Relaxed structures from a DFT study of amorphous AuAl; melt-quenched

They can include metastable forms, forms that only their symmetry keeps from distorting, and reference structures, such as a clean host or a free molecule. Many lattices were held, and may come from another functional. Learned potentials proposed many of the starting structures, and made any amorphous part.

A cell of the glass (70 Al and 70 Au atoms), relaxed in PBEsol with its volume free:
140
Lattice="13.4734 0 0 0 13.4734 0 0 0 13.4734" pbc="T T T"
Au 3.747 6.765 0.056
Al 2.277 12.219 0.083
Al 2.618 4.121 0.195
Au 2.237 1.579 0.297
Au 8.836 8.463 0.574
Au 12.742 8.15 0.74
Al 13.461 0.411 0.769
Au 12.047 2.492 0.858
Au 10.482 4.86 0.897
Au 5.791 10.312 0.871
Au 9.015 2.332 0.979
Au 5.048 3.182 1.042
Au 1.462 10.069 1.238
Al 6.741 1.154 1.298
Au 6.322 5.805 1.429
Au 4.451 12.913 1.363
Al 13.04 4.981 1.672
Au 11.345 12.491 1.655
Al 1.903 7.49 1.777
Al 10.627 7.173 1.977
Al 9.229 10.867 2.005
Al 12.448 10.182 2.229
Au 4.786 8.164 2.419
Al 7.327 3.661 2.492
Al 3.969 5.413 2.508
Au 7.187 12.376 2.5
Au 2.386 3.312 2.626
Al 9.318 0.337 2.657
Al 2.592 0.631 2.657
Au 0.596 12.467 2.824
Al 10.366 3.126 2.979
Au 8.991 5.395 3.329
Al 3.042 9.81 3.284
Al 6.624 9.893 3.295
Al 13.039 7.733 3.441
Au 8.924 8.754 3.405
Al 12.108 0.653 3.478
Au 13.015 3.066 3.469
Au 5.714 1.93 3.575
Au 1.11 5.736 3.629
Al 7.021 7.052 3.603
Al 4.835 12.856 3.859
Au 10.909 11.01 4.083
Au 0.491 9.978 4.266
Au 10.83 7.098 4.654
Al 4.328 7.296 4.729
Au 2.667 11.821 4.819
Al 7.446 0.617 4.927
Au 3.21 1.817 4.883
Al 1.023 0.426 4.959
Au 10.009 1.157 4.985
Au 3.507 4.942 5.004
Au 7.923 3.417 5.279
Al 1.284 3.606 5.284
Au 10.894 4.17 5.279
Au 6.654 11.63 5.291
Al 8.789 10.317 5.445
Al 5.433 3.407 5.633
Al 12.859 5.934 5.583
Al 12.346 2.054 5.927
Au 2.929 9.163 5.924
Al 11.352 9.271 5.877
Al 5.485 9.455 5.923
Al 8.867 5.749 6.022
Au 6.499 7.065 6.072
Al 10.984 12.437 6.156
Al 2.211 6.695 6.405
Au 4.533 13.247 6.409
Au 0.158 8.407 6.546
Au 9.074 8.157 6.846
Al 0.935 10.882 6.89
Au 13.268 13.121 7.053
Al 8.32 12.472 7.163
Au 1.18 1.993 7.336
Au 8.29 1.527 7.421
Au 12.998 4.238 7.438
Au 3.949 2.467 7.6
Al 10.173 3.498 7.636
Au 4.92 5.081 7.565
Al 5.631 11.471 7.844
Au 10.083 10.564 7.901
Au 11.003 1.048 8.03
Al 7.319 3.926 7.962
Al 2.769 0.217 8.21
Al 5.947 0.902 8.18
Al 0.131 6.628 8.279
Al 3.893 8.687 8.331
Au 6.474 9.007 8.266
Au 3.079 11.128 8.279
Al 2.07 4.1 8.57
Al 12.262 9.22 8.628
Au 9.148 5.692 8.674
Al 6.645 6.482 8.703
Au 2.763 6.508 8.891
Al 12.039 11.925 8.888
Au 7.678 11.434 9.416
Al 0.128 0.801 9.495
Al 11.663 4.992 9.471
Al 8.89 8.517 9.463
Au 0.606 10.64 9.723
Al 4.894 3.751 9.826
Al 8.872 0.392 9.862
Au 11.154 7.419 9.92
Au 7.083 2.328 10.077
Au 4.285 1.137 10.272
Au 10.697 2.753 10.282
Au 0.215 3.293 10.259
Al 10.005 11.119 10.501
Al 5.635 10.088 10.607
Al 2.73 12.387 10.573
Au 0.358 6.172 10.676
Au 3.017 9.621 10.771
Al 6.229 13.014 10.768
Au 11.206 13.416 10.802
Au 7.215 4.993 10.938
Au 6.614 7.714 10.912
Al 4.082 7.294 11.021
Au 2.999 4.817 11.17
Al 2.308 2.274 11.34
Au 12.038 9.614 11.471
Au 10.128 5.331 11.567
Al 0.881 8.459 11.78
Au 8.048 9.847 11.796
Au 0.545 13.03 11.752
Al 12.55 1.797 11.983
Al 8.789 3.178 11.991
Au 4.558 11.75 12.262
Au 7.692 0.824 12.382
Al 12.465 4.562 12.41
Al 10.719 7.693 12.543
Al 5.319 4.783 12.578
Al 4.731 1.236 12.808
Au 10.109 11.196 13.043
Al 10.288 0.447 13.163
Al 8.267 5.979 13.248
Al 12.933 11.198 13.203
Au 0.957 6.021 13.309
Al 3.499 9.409 13.32
Al 7.493 11.965 13.323
Al 6.193 7.971 13.414

A cell of the glass (70 Al and 70 Au atoms), relaxed in PBEsol with its volume free:
140
Lattice="13.4533 0 0 0 13.4533 0 0 0 13.4533" pbc="T T T"
Au 3.815 1.171 0.111
Au 0.173 2.404 0.109
Al 3.661 7.699 0.23
Al 11.869 7.225 0.279
Au 5.654 6.048 0.472
Au 4.94 10.21 0.627
Al 9.818 10.222 0.612
Au 2.822 5.16 0.692
Au 9.232 7.708 0.719
Au 0.963 7.513 0.798
Al 0.523 11.139 0.817
Al 3.327 12.238 0.972
Au 7.305 3.493 1.104
Al 9.325 5.212 1.088
Al 6.756 8.275 1.238
Al 8.362 12.735 1.343
Al 4.656 3.403 1.357
Au 5.843 13.023 1.47
Au 12.688 0.012 1.555
Al 11.673 2.419 1.741
Al 1.688 1.229 1.773
Au 9.286 1.507 2.057
Al 2.775 9.842 2.35
Al 1.228 4.167 2.48
Au 11.069 8.868 2.526
Au 12.171 4.739 2.722
Au 4.677 8.15 2.72
Au 0.251 9.695 2.941
Au 1.536 12.335 2.906
Au 4.165 1.366 2.957
Al 6.834 1.53 2.991
Al 3.745 5.791 2.973
Al 12.914 7.13 2.998
Au 9.257 11.099 3.039
Al 11.851 11.475 3.039
Al 9.085 7.166 3.195
Au 6.016 4.64 3.315
Al 6.739 11.5 3.369
Au 8.859 4.571 3.485
Au 1.973 7.627 3.613
Au 4.187 11.81 3.595
Au 7.215 8.96 3.659
Al 13.1 0.691 4.035
Al 9.276 0.041 4.196
Au 1.691 2.238 4.177
Au 11.019 2.544 4.227
Al 4.127 3.418 4.513
Al 6.173 6.791 4.597
Al 10.81 5.53 4.843
Au 2.159 5.144 4.903
Al 4.871 9.616 4.942
Al 13.29 3.797 5.02
Al 10.995 8.341 5.071
Al 4.68 0.511 5.328
Al 7.057 3.408 5.287
Au 13.43 11.695 5.346
Au 10.621 10.939 5.427
Al 0.752 9.098 5.486
Al 2.465 12.154 5.508
Au 7.288 0.902 5.562
Al 8.211 10.228 5.634
Au 13.015 6.645 5.651
Au 8.547 7.562 5.726
Au 11.282 0.188 5.81
Al 3.326 7.314 5.9
Au 6.069 11.743 5.947
Al 9.556 2.061 6.383
Au 8.771 4.823 6.399
Au 2.562 1.039 6.692
Au 2.951 9.758 6.698
Au 5.084 2.746 6.797
Au 11.51 3.982 6.798
Al 2.664 3.702 6.943
Au 5.635 7.291 6.986
Au 12.157 9.329 7.133
Al 0.176 0.092 7.232
Au 1.755 6.067 7.558
Au 0.418 2.667 7.656
Al 6.405 4.92 7.702
Al 0.941 10.909 7.835
Al 10.859 11.874 7.852
Al 6.671 13.261 7.92
Au 9.299 9.568 7.976
Al 4.056 11.736 7.984
Al 6.828 10.406 8.096
Al 8.601 7.044 8.179
Al 12.944 6.875 8.264
Au 11.453 1.148 8.454
Au 8.645 1.275 8.627
Al 8.969 3.763 8.639
Al 2.24 8.321 8.77
Au 4.474 0.765 8.874
Au 10.716 5.721 8.978
Au 4.716 9.273 8.957
Al 6.291 2.528 9.12
Au 3.97 4.485 9.089
Al 12.087 3.515 9.332
Au 8.652 12.005 9.277
Au 2.018 12.981 9.348
Al 2.416 2.303 9.434
Al 10.961 8.237 9.456
Au 12.833 12.215 9.521
Al 5.346 6.687 9.552
Au 13.421 9.231 9.56
Al 1.804 5.672 10.069
Au 7.218 8.449 10.054
Au 7.747 5.54 10.182
Au 5.665 11.862 10.204
Al 10.694 13.072 10.575
Al 9.276 9.93 10.746
Al 7.573 0.185 10.928
Au 0.64 3.267 10.904
Au 12.871 5.893 10.919
Au 3.387 7.709 11.05
Au 8.035 2.673 11.059
Al 10.122 4.311 11.115
Al 3.961 0.02 11.238
Al 0.16 0.719 11.171
Au 4.729 2.68 11.251
Au 11.307 1.944 11.44
Al 5.064 9.645 11.521
Al 0.242 10.77 11.519
Au 10.154 6.737 11.709
Al 0.809 7.991 11.685
Al 4.045 5.321 11.79
Au 11.52 9.147 11.855
Al 6.549 4.353 12.219
Al 7.537 7.011 12.316
Au 1.834 12.602 12.325
Au 9.044 12.045 12.375
Al 2.502 3.11 12.638
Au 7.514 9.612 12.673
Al 6.376 11.958 12.693
Au 2.311 9.816 12.967
Al 6.41 1.521 13.102
Al 0.481 5.182 13.143
Au 11.813 11.568 13.078
Al 9.428 2.781 13.237
Al 10.667 0.38 13.424
Au 11.461 4.497 13.358

A cell of the glass (70 Al and 70 Au atoms), relaxed in PBEsol with its volume free:
140
Lattice="13.4377 0 0 0 13.4377 0 0 0 13.4377" pbc="T T T"
Al 2.366 9.864 0.007
Au 4.237 11.675 0.179
Au 6.833 1.498 0.275
Al 5.044 9.172 0.396
Au 8.349 6.733 0.541
Al 3.156 7.119 0.48
Al 3.325 3.007 0.587
Au 10.735 9.908 0.552
Au 8.641 3.83 0.846
Au 12.55 5.655 0.808
Al 9.933 1.302 0.97
Au 13.25 2.583 1.047
Au 5.733 3.972 1.061
Al 9.112 11.934 1.123
Au 1.808 4.969 1.238
Al 13.103 10.725 1.244
Al 10.817 7.446 1.29
Au 6.851 10.822 1.276
Au 0.944 7.963 1.376
Au 5.501 6.902 1.527
Au 1.86 11.842 1.713
Al 11.066 3.781 1.815
Al 13.215 0.041 1.96
Au 2.105 1.267 2.042
Al 5.741 13.083 1.984
Al 7.358 8.538 2.361
Al 3.969 5.038 2.586
Al 7.399 2.115 2.685
Al 7.469 5.5 2.736
Au 4.655 1.847 2.841
Au 11.25 11.828 2.854
Au 12.242 8.835 3.038
Au 9.027 0.207 3.162
Au 11.551 1.628 3.191
Al 1.311 9.844 3.316
Al 0.74 5.965 3.409
Au 9.305 7.259 3.423
Au 11.628 5.62 3.521
Au 9.187 3.763 3.637
Au 2.6 7.756 3.627
Au 1.94 3.529 3.79
Al 9.79 9.788 3.789
Al 6.256 10.647 3.829
Al 5.197 7.912 3.94
Au 6.052 3.836 4.127
Al 2.318 12.298 4.159
Au 0.641 0.894 4.438
Al 12.831 3.485 4.544
Au 4.811 12.874 4.542
Au 4.011 9.993 4.744
Al 12.53 10.628 4.946
Au 3.581 5.607 4.987
Al 7.426 13.009 5.018
Al 3.032 1.51 5.074
Al 9.713 1.711 5.161
Al 10.167 12.239 5.165
Al 11.368 7.701 5.27
Au 6.459 6.287 5.366
Al 5.812 1.635 5.498
Al 8.224 8.018 5.605
Au 8.026 10.634 5.701
Au 9.888 5.258 5.82
Au 13.085 5.841 5.916
Au 1.46 10.455 5.891
Al 7.767 3.845 6.12
Al 1.76 7.344 6.052
Au 12.012 1.641 6.256
Al 1.678 4.278 6.333
Al 4.796 4.027 6.448
Au 10.627 9.858 6.489
Al 0.851 12.919 6.519
Al 3.803 11.79 6.733
Au 7.908 1.32 6.977
Au 11.891 12.323 7.076
Al 5.381 7.632 7.23
Au 13.216 8.629 7.24
Al 10.475 3.344 7.396
Au 5.709 10.233 7.413
Au 4.13 1.802 7.456
Au 1.317 1.927 7.468
Au 9.793 7.313 7.592
Au 3.098 8.803 7.703
Au 3.329 5.866 7.808
Al 7.427 12.326 7.81
Au 12.867 3.88 8.034
Au 6.364 5.226 8.009
Al 10.101 0.458 8.133
Al 8.12 9.312 8.06
Al 12.284 6.387 8.305
Al 6.333 2.616 8.603
Al 1.4 10.626 8.605
Au 2.602 12.971 8.573
Al 8.864 5.253 8.783
Au 9.687 11.382 8.796
Al 2.858 3.606 8.941
Al 10.982 9.032 9.005
Al 13.329 13.372 9.086
Au 8.929 2.648 9.36
Au 6.616 7.764 9.518
Al 2.16 7.095 9.718
Al 4.722 9.598 9.737
Au 12.516 10.973 9.661
Au 5.499 12.156 9.682
Al 4.238 1.091 9.979
Al 4.726 5.729 10.044
Au 11.517 1.515 10.079
Al 0.539 2.602 10.057
Au 13.205 8.106 10.087
Al 11.206 4.104 10.22
Au 0.171 5.248 10.411
Au 10.576 6.573 10.369
Au 7.014 4.577 10.618
Au 8.856 9.27 10.628
Al 7.955 11.821 10.554
Au 6.719 1.111 10.741
Au 2.374 9.497 10.752
Al 10.829 12.601 10.831
Au 1.573 0.376 11.12
Al 3.308 11.848 11.063
Au 2.952 2.813 11.423
Al 8.25 6.844 11.394
Au 4.568 7.732 11.698
Al 11.072 8.675 11.832
Au 6.315 10.162 11.766
Al 0.122 11.879 11.833
Al 8.423 2.807 11.916
Au 2.74 5.577 11.874
Al 5.401 3.075 12.005
Au 8.908 13.402 12.349
Al 12.844 1.172 12.399
Al 0.419 6.863 12.424
Al 0.691 3.932 12.548
Au 0.003 9.456 12.519
Au 10.893 2.979 12.57
Al 6.319 12.677 12.621
Al 6.098 5.784 12.694
Al 10.429 5.537 12.766
Al 8.397 9.245 13.188
Al 2.734 0.228 13.325
Au 11.557 12.618 13.387
